Relaxed structures: P63/mmc Al5C3N(0001) on P63mc ZnO(0001)B

4 cells of Al5C3N(0001) on 4 of ZnO(0001)B, with [2-1-10] along [11-20]; the film is strained by −2.7% and −2.7% in the plane and +1.3% along its normal. The learned potential PET-MAD placed the film on the substrate, for up to three pairs of terminations. DFT then relaxed up to 6 Å on each side of the interface, with the rest of the substrate held and the rest of the film rigid, and the same atoms of each slab alone.

The interface (40 Al, 24 C, 8 N, 36 O and 36 Zn atoms), relaxed in r2SCAN+rVV10:
144
Lattice="6.4641 0 0 3.232 5.5981 0 0 0 57.6" pbc="T T F"
O 6.467 0.006 6.987
Zn 1.461 0.849 8.014
Zn 5.008 0.848 8.013
Zn 3.236 3.92 8.011
O 3.234 1.876 8.446
Zn 6.466 3.741 8.65
O 6.464 1.903 8.906
O 4.874 4.66 8.911
O 8.056 4.659 8.909
Zn 3.234 1.869 10.525
Zn 6.466 1.839 10.856
Zn 4.822 4.685 10.86
Zn 8.108 4.684 10.858
O 1.668 0.968 11.392
O 4.8 0.967 11.39
O 3.234 3.676 11.391
O 6.465 3.735 11.427
Zn 1.616 0.933 13.371
Zn 4.848 0.933 13.371
Zn 3.232 3.732 13.371
Zn 6.464 3.732 13.371
O 3.232 1.866 13.996
O 6.464 1.866 13.996
O 4.848 4.665 13.996
O 8.08 4.665 13.996
Zn 3.232 1.866 15.972
Zn 6.464 1.866 15.972
Zn 4.848 4.665 15.972
Zn 8.08 4.665 15.972
O 1.616 0.933 16.597
O 4.848 0.933 16.597
O 3.232 3.732 16.597
O 6.464 3.732 16.597
Zn 1.616 0.933 18.573
Zn 4.848 0.933 18.573
Zn 3.232 3.732 18.573
Zn 6.464 3.732 18.573
O 3.232 1.866 19.198
O 6.464 1.866 19.198
O 4.848 4.665 19.198
O 8.08 4.665 19.198
Zn 3.232 1.866 21.174
Zn 6.464 1.866 21.174
Zn 4.848 4.665 21.174
Zn 8.08 4.665 21.174
O 1.616 0.933 21.799
O 4.848 0.933 21.799
O 3.232 3.732 21.799
O 6.464 3.732 21.799
Zn 1.616 0.933 23.774
Zn 4.848 0.933 23.774
Zn 3.232 3.732 23.774
Zn 6.464 3.732 23.774
O 3.232 1.866 24.4
O 6.464 1.866 24.4
O 4.848 4.665 24.4
O 8.08 4.665 24.4
Zn 8.082 4.663 26.349
Zn 3.249 1.873 26.377
Zn 6.45 1.873 26.377
Zn 4.849 4.646 26.377
O 1.617 0.931 26.952
O 4.849 0.921 27.008
O 3.224 3.736 27.008
O 6.475 3.736 27.008
Zn 1.618 0.93 28.894
Zn 4.851 0.702 28.977
Zn 3.037 3.844 28.977
Zn 6.664 3.843 28.977
O 3.253 1.874 29.506
O 6.447 1.874 29.506
O 4.85 4.64 29.506
Al 3.247 1.87 31.329
Al 6.457 1.87 31.33
Al 4.853 4.649 31.33
Al 8.083 4.662 31.482
C 1.618 0.929 31.988
C 4.85 0.934 31.979
C 3.238 3.726 31.979
C 6.462 3.726 31.979
Al 1.618 0.928 33.908
Al 4.85 0.932 33.902
Al 3.238 3.725 33.902
Al 6.463 3.725 33.902
C 3.235 1.862 34.923
C 6.464 1.862 34.923
C 4.85 4.659 34.923
C 8.082 4.66 34.923
Al 1.618 2.796 35.908
Al 4.85 2.794 35.91
Al 3.233 5.592 35.908
Al 6.468 5.592 35.908
C 1.62 2.795 37.834
C 4.852 2.795 37.834
C 3.236 5.594 37.834
C 6.468 5.594 37.834
Al 3.236 1.861 38.145
Al 6.468 1.861 38.145
Al 4.852 4.66 38.145
Al 8.084 4.66 38.145
N 3.236 1.862 40.171
N 6.468 1.862 40.171
Al 1.62 2.795 40.17
Al 4.852 2.795 40.17
N 4.852 4.661 40.171
N 8.084 4.661 40.171
Al 3.236 5.594 40.17
Al 6.468 5.594 40.17
Al 3.236 1.861 42.198
Al 6.469 1.861 42.198
Al 4.852 4.66 42.198
Al 8.085 4.66 42.198
C 1.62 2.794 42.51
C 4.852 2.794 42.51
C 3.236 5.593 42.51
C 6.468 5.593 42.51
Al 1.621 2.794 44.426
Al 4.853 2.794 44.426
Al 3.237 5.593 44.426
Al 6.469 5.593 44.426
C 3.237 1.86 45.427
C 6.469 1.86 45.427
C 4.853 4.659 45.427
C 8.085 4.659 45.427
Al 1.622 0.927 46.426
Al 4.853 0.927 46.426
Al 3.237 3.726 46.426
Al 6.47 3.726 46.426
C 1.623 0.931 48.333
C 4.855 0.931 48.333
C 3.239 3.73 48.333
C 6.471 3.73 48.333
Al 3.238 1.865 48.671
Al 6.47 1.865 48.671
Al 4.854 4.664 48.671
Al 8.086 4.664 48.671
Al 1.623 0.931 50.594
Al 4.855 0.931 50.594
Al 3.239 3.73 50.594
Al 6.471 3.73 50.594
N 3.24 1.865 50.731
N 6.472 1.865 50.731
N 4.856 4.664 50.731
N 8.088 4.664 50.731

The strained slab of P63/mmc Al5C3N(0001) alone (40 Al, 24 C and 8 N atoms), relaxed in r2SCAN+rVV10:
72
Lattice="6.4641 0 0 3.232 5.5981 0 0 0 33.6" pbc="T T F"
Al 3.236 1.859 7.299
Al 6.468 1.859 7.299
Al 4.852 4.658 7.299
Al 8.084 4.658 7.299
C 1.62 0.926 7.565
C 4.852 0.926 7.565
C 3.236 3.725 7.565
C 6.468 3.725 7.565
Al 1.621 0.926 9.498
Al 4.852 0.926 9.498
Al 3.237 3.725 9.498
Al 6.469 3.725 9.498
C 3.237 1.859 10.505
C 6.469 1.859 10.505
C 4.853 4.658 10.505
C 8.085 4.658 10.505
Al 1.621 2.792 11.508
Al 4.853 2.792 11.508
Al 3.236 5.591 11.508
Al 6.469 5.591 11.508
C 1.62 2.793 13.424
C 4.852 2.793 13.424
C 3.236 5.592 13.424
C 6.468 5.592 13.424
Al 3.236 1.86 13.735
Al 6.468 1.86 13.735
Al 4.852 4.659 13.735
Al 8.084 4.659 13.735
N 3.237 1.86 15.761
N 6.469 1.86 15.761
Al 1.621 2.793 15.76
Al 4.853 2.793 15.76
N 4.853 4.659 15.761
N 8.085 4.659 15.761
Al 3.237 5.592 15.76
Al 6.469 5.592 15.76
Al 3.237 1.859 17.788
Al 6.469 1.859 17.788
Al 4.853 4.658 17.788
Al 8.085 4.658 17.788
C 1.621 2.792 18.1
C 4.853 2.792 18.1
C 3.237 5.591 18.1
C 6.469 5.591 18.1
Al 1.622 2.792 20.015
Al 4.854 2.792 20.015
Al 3.238 5.591 20.015
Al 6.47 5.591 20.015
C 3.238 1.859 21.017
C 6.47 1.859 21.017
C 4.854 4.657 21.017
C 8.086 4.657 21.017
Al 1.622 0.925 22.016
Al 4.854 0.925 22.016
Al 3.238 3.724 22.016
Al 6.47 3.724 22.016
C 1.623 0.929 23.923
C 4.855 0.929 23.923
C 3.239 3.728 23.923
C 6.471 3.728 23.923
Al 3.238 1.863 24.261
Al 6.471 1.863 24.261
Al 4.854 4.662 24.261
Al 8.086 4.662 24.261
Al 1.624 0.93 26.183
Al 4.856 0.93 26.183
Al 3.24 3.729 26.183
Al 6.472 3.729 26.183
N 3.241 1.863 26.321
N 6.473 1.863 26.321
N 4.857 4.662 26.321
N 8.089 4.662 26.321

The interface (40 Al, 24 C, 8 N, 36 O and 36 Zn atoms), relaxed in r2SCAN+rVV10:
144
Lattice="6.4641 0 0 3.232 5.5981 0 0 0 56" pbc="T T F"
Zn 3.262 1.895 6.785
Zn 6.437 1.898 6.79
Zn 4.85 4.635 6.79
O 1.617 0.942 7.044
O 4.85 0.963 7.057
O 3.241 3.739 7.057
O 6.46 3.741 7.061
Zn 4.848 0.887 8.992
Zn 3.189 3.76 8.995
Zn 6.507 3.761 8.998
Zn 1.617 0.937 9.129
O 3.239 1.874 9.671
O 6.459 1.873 9.671
O 4.848 4.663 9.672
O 8.081 4.67 9.71
Zn 3.232 1.866 11.646
Zn 6.464 1.866 11.646
Zn 4.848 4.665 11.646
Zn 8.08 4.665 11.646
O 1.616 0.933 12.272
O 4.848 0.933 12.272
O 3.232 3.732 12.272
O 6.464 3.732 12.272
Zn 1.616 0.933 14.247
Zn 4.848 0.933 14.247
Zn 3.232 3.732 14.247
Zn 6.464 3.732 14.247
O 3.232 1.866 14.873
O 6.464 1.866 14.873
O 4.848 4.665 14.873
O 8.08 4.665 14.873
Zn 3.232 1.866 16.848
Zn 6.464 1.866 16.848
Zn 4.848 4.665 16.848
Zn 8.08 4.665 16.848
O 1.616 0.933 17.474
O 4.848 0.933 17.474
O 3.232 3.732 17.474
O 6.464 3.732 17.474
Zn 1.616 0.933 19.449
Zn 4.848 0.933 19.449
Zn 3.232 3.732 19.449
Zn 6.464 3.732 19.449
O 3.232 1.866 20.075
O 6.464 1.866 20.075
O 4.848 4.665 20.075
O 8.08 4.665 20.075
Zn 3.232 1.866 22.05
Zn 6.464 1.866 22.05
Zn 4.848 4.665 22.05
Zn 8.08 4.665 22.05
O 1.616 0.933 22.675
O 4.848 0.933 22.675
O 3.232 3.732 22.675
O 6.464 3.732 22.675
Zn 4.869 0.912 24.633
Zn 1.564 0.963 24.608
Zn 6.493 3.724 24.633
Zn 3.23 3.734 24.666
O 3.224 1.827 25.204
O 4.878 4.692 25.204
O 8.074 4.669 25.336
O 6.445 1.877 25.376
Zn 3.169 1.74 27.125
Zn 4.926 4.784 27.126
Zn 8.11 4.649 27.328
Zn 6.424 1.89 27.353
O 3.326 3.678 27.505
O 4.789 0.928 28.022
O 1.586 0.952 27.967
O 6.439 3.787 28.022
Zn 4.255 3.141 29.101
Al 1.532 0.985 29.866
Al 4.793 0.903 29.976
Al 6.464 3.797 29.974
C 6.372 1.919 30.419
C 3.151 1.964 30.452
C 4.722 4.688 30.451
C 7.861 4.792 30.697
Al 2.976 3.881 30.794
Al 6.358 1.927 32.341
Al 3.165 1.822 32.395
Al 4.853 4.746 32.395
Al 7.856 4.795 32.558
C 3.121 3.796 33.349
C 1.524 0.987 33.402
C 4.74 1.015 33.484
C 6.34 3.785 33.484
Al 6.375 0.066 34.415
Al 7.979 2.844 34.415
Al 4.735 2.865 34.429
Al 3.094 0.08 34.472
C 3.12 0.065 36.35
C 6.353 0.065 36.35
C 4.737 2.864 36.35
C 7.969 2.864 36.35
Al 1.505 0.998 36.661
Al 4.737 0.998 36.661
Al 3.121 3.797 36.661
Al 6.353 3.797 36.661
Al 3.121 0.065 38.687
Al 6.353 0.065 38.687
N 1.505 0.998 38.688
N 4.737 0.998 38.688
Al 4.737 2.864 38.687
Al 7.969 2.864 38.687
N 3.121 3.797 38.688
N 6.353 3.797 38.688
Al 1.505 0.999 40.714
Al 4.737 0.999 40.714
Al 3.121 3.798 40.714
Al 6.353 3.798 40.714
C 3.121 0.066 41.027
C 6.353 0.066 41.027
C 4.737 2.865 41.027
C 7.969 2.865 41.027
Al 3.122 0.066 42.942
Al 6.354 0.066 42.942
Al 4.738 2.865 42.942
Al 7.97 2.865 42.942
C 1.506 0.999 43.944
C 4.738 0.999 43.944
C 3.122 3.798 43.944
C 6.354 3.798 43.944
Al 3.122 1.932 44.942
Al 6.354 1.932 44.942
Al 4.739 4.731 44.942
Al 7.971 4.731 44.942
C 3.124 1.928 46.85
C 6.356 1.928 46.85
C 4.74 4.727 46.85
C 7.972 4.727 46.85
Al 1.507 0.995 47.187
Al 4.739 0.995 47.187
Al 3.123 3.794 47.187
Al 6.355 3.794 47.187
Al 3.124 1.928 49.11
Al 6.356 1.928 49.11
Al 4.74 4.727 49.11
Al 7.972 4.727 49.11
N 1.509 0.995 49.248
N 4.741 0.995 49.248
N 3.125 3.794 49.248
N 6.357 3.794 49.248

The interface (40 Al, 24 C, 8 N, 36 O and 36 Zn atoms), relaxed in r2SCAN+rVV10:
144
Lattice="6.4641 0 0 3.232 5.5981 0 0 0 57.6" pbc="T T F"
O 6.467 0.006 6.801
Zn 1.461 0.849 7.828
Zn 5.008 0.848 7.827
Zn 3.236 3.92 7.825
O 3.234 1.876 8.26
Zn 6.466 3.741 8.464
O 6.464 1.903 8.72
O 4.874 4.66 8.725
O 8.056 4.659 8.723
Zn 3.234 1.869 10.339
Zn 6.466 1.839 10.67
Zn 4.822 4.685 10.674
Zn 8.108 4.684 10.672
O 1.668 0.968 11.205
O 4.8 0.967 11.204
O 3.234 3.676 11.205
O 6.465 3.735 11.241
Zn 1.616 0.933 13.185
Zn 4.848 0.933 13.185
Zn 3.232 3.732 13.185
Zn 6.464 3.732 13.185
O 3.232 1.866 13.81
O 6.464 1.866 13.81
O 4.848 4.665 13.81
O 8.08 4.665 13.81
Zn 3.232 1.866 15.786
Zn 6.464 1.866 15.786
Zn 4.848 4.665 15.786
Zn 8.08 4.665 15.786
O 1.616 0.933 16.411
O 4.848 0.933 16.411
O 3.232 3.732 16.411
O 6.464 3.732 16.411
Zn 1.616 0.933 18.387
Zn 4.848 0.933 18.387
Zn 3.232 3.732 18.387
Zn 6.464 3.732 18.387
O 3.232 1.866 19.012
O 6.464 1.866 19.012
O 4.848 4.665 19.012
O 8.08 4.665 19.012
Zn 3.232 1.866 20.988
Zn 6.464 1.866 20.988
Zn 4.848 4.665 20.988
Zn 8.08 4.665 20.988
O 1.616 0.933 21.613
O 4.848 0.933 21.613
O 3.232 3.732 21.613
O 6.464 3.732 21.613
Zn 1.616 0.933 23.588
Zn 4.848 0.933 23.588
Zn 3.232 3.732 23.588
Zn 6.464 3.732 23.588
O 3.232 1.866 24.214
O 6.464 1.866 24.214
O 4.848 4.665 24.214
O 8.08 4.665 24.214
Zn 3.247 1.874 26.19
Zn 6.447 1.874 26.19
Zn 4.847 4.645 26.19
Zn 8.079 4.664 26.165
O 1.615 0.932 26.777
O 4.847 0.925 26.821
O 3.225 3.734 26.821
O 6.469 3.734 26.822
Zn 1.615 0.931 28.713
Zn 4.847 0.677 28.791
Zn 3.012 3.856 28.791
Zn 6.681 3.856 28.791
O 3.252 1.876 29.352
O 6.442 1.876 29.352
O 4.847 4.638 29.352
Al 3.227 1.861 31.16
Al 6.466 1.861 31.16
Al 4.847 4.666 31.16
N 1.615 0.93 31.633
N 4.847 0.948 31.648
N 3.246 3.72 31.648
N 6.447 3.72 31.648
Al 8.079 4.662 31.612
Al 1.613 0.929 33.567
Al 4.846 0.979 33.608
Al 3.273 3.704 33.608
Al 6.418 3.703 33.608
C 8.079 4.662 34.115
C 3.221 1.858 34.244
C 6.473 1.858 34.244
C 4.847 4.674 34.244
Al 8.079 4.662 36.08
Al 3.229 1.862 36.152
Al 6.466 1.862 36.152
Al 4.848 4.666 36.152
C 1.616 0.93 37.146
C 4.848 0.93 37.146
C 3.232 3.73 37.146
C 6.464 3.73 37.146
Al 1.616 2.797 38.146
Al 4.848 2.797 38.146
Al 3.232 5.596 38.146
Al 6.464 5.596 38.146
C 1.615 2.796 40.062
C 4.847 2.796 40.062
C 3.231 5.595 40.062
C 6.463 5.595 40.062
Al 1.614 0.931 40.373
Al 4.846 0.931 40.373
Al 3.231 3.73 40.373
Al 6.463 3.73 40.373
N 1.614 0.931 42.399
N 4.846 0.931 42.399
Al 4.846 2.797 42.398
Al 8.078 2.797 42.398
N 3.231 3.73 42.399
N 6.463 3.73 42.399
Al 6.462 5.596 42.398
Al 9.694 5.596 42.398
Al 1.614 0.932 44.426
Al 4.846 0.932 44.426
Al 3.23 3.731 44.426
Al 6.462 3.731 44.426
C 4.846 2.798 44.738
C 8.078 2.798 44.738
C 6.462 5.597 44.738
C 9.694 5.597 44.738
Al 3.23 0.001 46.65
Al 6.462 0.001 46.65
Al 4.846 2.8 46.65
Al 8.078 2.8 46.65
C 1.615 0.934 47.64
C 4.847 0.934 47.64
C 3.231 3.733 47.64
C 6.463 3.733 47.64
Al 3.234 1.867 48.66
Al 6.466 1.867 48.66
Al 4.85 4.666 48.66
Al 8.082 4.666 48.66
C 3.228 1.865 50.594
C 6.46 1.865 50.594
C 4.844 4.664 50.594
C 8.076 4.664 50.594
Al 1.612 0.932 50.88
Al 4.844 0.932 50.88
Al 3.228 3.731 50.88
Al 6.46 3.731 50.88

The strained slab of P63/mmc Al5C3N(0001) alone (40 Al, 24 C and 8 N atoms), relaxed in r2SCAN+rVV10:
72
Lattice="6.4641 0 0 3.232 5.5981 0 0 0 33.6" pbc="T T F"
N 1.611 0.928 7.278
N 4.843 0.928 7.278
N 3.227 3.727 7.278
N 6.459 3.727 7.278
Al 3.227 1.861 7.413
Al 6.459 1.861 7.413
Al 4.843 4.66 7.413
Al 8.075 4.66 7.413
Al 1.611 0.928 9.335
Al 4.843 0.928 9.335
Al 3.227 3.727 9.335
Al 6.459 3.727 9.335
C 3.227 1.861 9.668
C 6.459 1.861 9.668
C 4.843 4.66 9.668
C 8.075 4.66 9.668
Al 3.227 1.862 11.581
Al 6.459 1.862 11.581
Al 4.843 4.661 11.581
Al 8.075 4.661 11.581
C 1.611 0.929 12.584
C 4.843 0.929 12.584
C 3.227 3.729 12.584
C 6.459 3.729 12.584
Al 4.843 2.796 13.584
Al 8.075 2.796 13.584
Al 6.459 5.595 13.584
Al 9.691 5.595 13.584
C 4.842 2.795 15.5
C 8.074 2.795 15.5
C 6.458 5.594 15.5
C 9.69 5.594 15.5
Al 1.61 0.93 15.811
Al 4.842 0.93 15.811
Al 3.226 3.729 15.811
Al 6.458 3.729 15.811
N 1.61 0.93 17.837
N 4.842 0.93 17.837
Al 4.842 2.796 17.837
Al 8.074 2.796 17.837
N 3.226 3.729 17.837
N 6.458 3.729 17.837
Al 6.458 5.595 17.837
Al 9.69 5.595 17.837
Al 1.609 0.931 19.864
Al 4.841 0.931 19.864
Al 3.225 3.73 19.864
Al 6.457 3.73 19.864
C 4.841 2.797 20.176
C 8.073 2.797 20.176
C 6.457 5.596 20.176
C 9.689 5.596 20.176
Al 3.225 0 22.088
Al 6.458 0 22.088
Al 4.841 2.799 22.088
Al 8.074 2.799 22.088
C 1.61 0.933 23.078
C 4.842 0.933 23.078
C 3.226 3.732 23.078
C 6.458 3.732 23.078
Al 3.229 1.866 24.098
Al 6.461 1.866 24.098
Al 4.845 4.665 24.098
Al 8.077 4.665 24.098
C 3.224 1.864 26.032
C 6.456 1.864 26.032
C 4.84 4.663 26.032
C 8.072 4.663 26.032
Al 1.608 0.931 26.318
Al 4.84 0.931 26.318
Al 3.224 3.73 26.318
Al 6.456 3.73 26.318
